Relaxed crystal structures

CaC12 (P6/mmm), relaxed in r2SCAN+rVV10:
{"group": "P6/mmm", "cell": {"a": 4.287, "c": 7.743}, "sites": [["Ca", "1a", 0, 0, 0], ["C", "12n", 0.3331, 0, 0.293]]}

Hf3ZrC4 (Pm-3m), relaxed in r2SCAN+rVV10:
{"group": "Pm-3m", "cell": {"a": 4.649}, "sites": [["Hf", "3c", 0, 0.5, 0.5], ["Zr", "1a", 0, 0, 0], ["C", "1b", 0.5, 0.5, 0.5], ["C", "3d", 0.5, 0, 0]]}

Ta5VC6 (C2/m), relaxed in r2SCAN+rVV10:
{"group": "C2/m", "cell": {"a": 5.414, "b": 9.386, "c": 5.409, "beta": 109.38}, "sites": [["Ta", "2a", 0, 0, 0], ["Ta", "4g", 0, 0.3368, 0], ["Ta", "4h", 0, 0.1659, 0.5], ["V", "2d", 0, 0.5, 0.5], ["C", "4i", 0.2521, 0, 0.7477], ["C", "8j", 0.2485, 0.3341, 0.7486]]}

ZrNb3C4 (R-3m), relaxed in r2SCAN+rVV10:
{"group": "R-3m", "cell": {"a": 3.2, "c": 31.398}, "sites": [["Zr", "3a", 0, 0, 0], ["Nb", "3b", 0, 0, 0.5], ["Nb", "6c", 0, 0, 0.2482], ["C", "6c", 0, 0, 0.1259], ["C", "6c", 0, 0, 0.3778]]}

TiCrC2 (P63/mmc), relaxed in r2SCAN+rVV10:
{"group": "P6_3/mmc", "cell": {"a": 2.934, "c": 9.704}, "sites": [["Ti", "2a", 0, 0, 0], ["Cr", "2c", "1/3", "2/3", 0.25], ["C", "4f", "1/3", "2/3", 0.6326]]}

TiCrC2 (R-3m), relaxed in r2SCAN+rVV10:
{"group": "R-3m", "cell": {"a": 3, "c": 14.409}, "sites": [["Ti", "3a", 0, 0, 0], ["Cr", "3b", 0, 0, 0.5], ["C", "6c", 0, 0, 0.2466]]}

NbC (Fm-3m), relaxed in r2SCAN+rVV10:
{"group": "Fm-3m", "cell": {"a": 4.475}, "sites": [["Nb", "4a", 0, 0, 0], ["C", "4b", 0.5, 0.5, 0.5]]}
